Relaxed crystal structures

Sc3Se4 (I4132), relaxed in r2SCAN+rVV10:
{"group": "I4_132", "cell": {"a": 10.832}, "sites": [["Sc", "24g", 0.125, 0.1306, 0.3806], ["Se", "24h", 0.125, 0.374, 0.876], ["Se", "8a", 0.125, 0.125, 0.125]]}

Sc3Se3S (P-1), relaxed in r2SCAN+rVV10:
{"group": "P-1", "cell": {"a": 6.607, "b": 7.538, "c": 6.576, "alpha": 89.61, "beta": 110.42, "gamma": 88.93}, "sites": [["Sc", "2i", -0.0072, 0.639, 0.2449], ["Sc", "2i", 0.5005, 0.3679, 0.2495], ["Sc", "2i", 0.4964, 0.8867, 0.2425], ["S", "2i", 0.2683, 0.1333, -0.0005], ["Se", "2i", 0.7558, 0.1175, 0.5093], ["Se", "2i", 0.2491, 0.3754, 0.4981], ["Se", "2i", 0.7591, 0.3693, 0.0072]]}

Sc3Se3S (Cm), relaxed in r2SCAN+rVV10:
{"group": "Im", "cell": {"a": 6.607, "b": 3.804, "c": 12.541, "beta": 89.69}, "sites": [["Sc", "2a", 0, 0, 0], ["Sc", "2a", 0.9684, 0, 0.2651], ["Sc", "2a", 0.003, 0, 0.7415], ["Se", "2a", 0.3291, 0, 0.3723], ["Se", "2a", 0.6481, 0, 0.6337], ["S", "2a", 0.3056, 0, 0.8716], ["Se", "2a", 0.6641, 0, 0.1213]]}

Sc3Se3S (Cm), relaxed in r2SCAN+rVV10:
{"group": "Cm", "cell": {"a": 12.663, "b": 3.804, "c": 6.534, "beta": 101.99}, "sites": [["Sc", "2a", 0.5, 0, 0.5], ["Sc", "2a", 0.2457, 0, 0.7459], ["Sc", "2a", 0.7442, 0, 0.2269], ["S", "2a", 0.6308, 0, 0.8533], ["Se", "2a", 0.3718, 0, 0.1205], ["Se", "2a", 0.118, 0, 0.3545], ["Se", "2a", 0.8739, 0, 0.6216]]}

Sc3Se3S (Amm2), relaxed in r2SCAN+rVV10:
{"group": "Amm2", "cell": {"a": 3.763, "b": 7.536, "c": 10.672}, "sites": [["Sc", "2a", 0, 0, 0.5], ["Sc", "4e", 0.5, 0.24, 0.2503], ["S", "2a", 0, 0, 0.2547], ["Se", "2a", 0, 0, 0.7537], ["Se", "4e", 0.5, 0.2453, 0.0002]]}

Sc3Se3S (P21/m), relaxed in r2SCAN+rVV10:
{"group": "P2_1/m", "cell": {"a": 7.575, "b": 3.774, "c": 10.691, "beta": 89.35}, "sites": [["Sc", "2e", 0.3611, 0.25, 0.8808], ["Sc", "2e", 0.8713, 0.25, 0.3663], ["Sc", "2e", 0.3836, 0.25, 0.3722], ["Se", "2e", 0.8796, 0.25, 0.1269], ["Se", "2e", 0.3794, 0.25, 0.1292], ["Se", "2e", 0.8709, 0.25, 0.6235], ["S", "2e", 0.3739, 0.25, 0.6229]]}

Sc3Se3S (C2/c), relaxed in r2SCAN+rVV10:
{"group": "C2/c", "cell": {"a": 10.772, "b": 10.573, "c": 11.953, "beta": 116.78}, "sites": [["Sc", "8f", 0.5661, 0.8734, 0.1309], ["Sc", "8f", 0.3073, 0.1234, 0.1212], ["Sc", "8f", 0.3142, 0.6274, 0.122], ["S", "8f", 0.3191, 0.8753, 0.1244], ["Se", "8f", 0.8131, 0.8754, 0.1276], ["Se", "8f", 0.0627, 0.1211, 0.1259], ["Se", "8f", 0.0623, 0.6305, 0.1245]]}

Sc3Se3S (P-1), relaxed in r2SCAN+rVV10:
{"group": "P-1", "cell": {"a": 6.518, "b": 7.543, "c": 7.58, "alpha": 60.16, "beta": 90.03, "gamma": 73.17}, "sites": [["Sc", "2i", 0.0012, 0.2606, 0.5016], ["Sc", "2i", 0.5045, 0.2513, 0.7529], ["Sc", "2i", 0.5053, 0.7426, 0.7537], ["Se", "2i", 0.7547, 0.4986, 0.126], ["Se", "2i", 0.7507, -0.0009, 0.1267], ["S", "2i", 0.2571, 0.493, 0.386], ["Se", "2i", 0.2451, 0.0013, 0.3745]]}

Sc3Se3S (Cm), relaxed in r2SCAN+rVV10:
{"group": "Cm", "cell": {"a": 6.533, "b": 11.33, "c": 12.544, "beta": 99.95}, "sites": [["Sc", "4b", 0, 0.3332, 0.004], ["Sc", "2a", 0.7479, 0, 0.2394], ["Sc", "4b", 0.7426, 0.3346, 0.2397], ["Sc", "2a", 0.496, 0, 0.4888], ["Sc", "2a", 0.2463, 0, 0.743], ["Sc", "4b", 0.2469, 0.3327, 0.7427], ["S", "2a", 0.3761, 0, 0.1197], ["S", "4b", 0.3696, 0.331, 0.1201], ["Se", "2a", 0.1199, 0, 0.3669], ["Se", "4b", 0.1194, 0.3334, 0.3649], ["Se", "2a", 0.8709, 0, 0.6185], ["Se", "4b", 0.8725, 0.3338, 0.6192], ["Se", "2a", 0.627, 0, 0.8746], ["Se", "4b", 0.6215, 0.3352, 0.8746]]}

Sc3Se3S (Cm), relaxed in r2SCAN+rVV10:
{"group": "Cm", "cell": {"a": 24.723, "b": 3.764, "c": 6.558, "beta": 95.04}, "sites": [["Sc", "2a", 0.5, 0, 0.5], ["Sc", "2a", 0.1214, 0, 0.3664], ["Sc", "2a", 0.6187, 0, 0.8582], ["Sc", "2a", 0.7482, 0, 0.2487], ["Sc", "2a", 0.3713, 0, 0.1083], ["Sc", "2a", 0.8684, 0, 0.6111], ["Se", "2a", 0.5577, 0, 0.1753], ["S", "2a", 0.0602, 0, 0.6738], ["Se", "2a", 0.6851, 0, 0.5572], ["Se", "2a", 0.1846, 0, 0.0494], ["Se", "2a", 0.8074, 0, 0.9262], ["S", "2a", 0.3105, 0, 0.4169], ["Se", "2a", 0.4332, 0, 0.798], ["Se", "2a", 0.9352, 0, 0.303]]}

Sc3Se3S (C2/m), relaxed in r2SCAN+rVV10:
{"group": "C2/m", "cell": {"a": 16.486, "b": 3.763, "c": 12.504, "beta": 128.21}, "sites": [["Sc", "4i", 0.1201, 0, 0.369], ["Sc", "4i", 0.2523, 0, 0.7596], ["Sc", "4i", 0.3736, 0, 0.1178], ["Se", "4i", 0.0646, 0, 0.6915], ["Se", "4i", 0.3122, 0, 0.435], ["Se", "4i", 0.4383, 0, 0.8178], ["S", "4i", 0.1923, 0, 0.0637]]}
